Relaxed surfaces of BaSr2Tc2O7 (I4/mmm)

Miller indices refer to the conventional cell with roughly a = 4.0 Å, c = 20.6 Å. A slab's termination, or an adsorbate's site, needn't be the most stable one. Unless it was free, the lattice is the bulk crystal's, which may come from another functional.

A (001) slab (2 Ba, 14 O, 4 Sr and 4 Tc atoms), relaxed in r2SCAN:
24
Lattice="5.6274 0 0 0 5.6277 0 0 0 23.949" pbc="T T F"
O 0 0 7.903
O 2.814 2.814 7.903
Sr 2.814 0 8.153
Sr 0 2.814 8.153
Tc 0 0 9.883
O 1.407 1.407 9.868
O 4.221 1.407 9.868
Tc 2.814 2.814 9.883
O 1.407 4.221 9.868
O 4.221 4.221 9.868
O 0 0 11.974
Ba 2.814 0 11.974
Ba 0 2.814 11.974
O 2.814 2.814 11.974
Tc 0 0 14.066
O 1.407 1.407 14.081
O 4.221 1.407 14.081
Tc 2.814 2.814 14.066
O 1.407 4.221 14.081
O 4.221 4.221 14.081
Sr 2.814 0 15.796
Sr 0 2.814 15.796
O 0 0 16.046
O 2.814 2.814 16.046
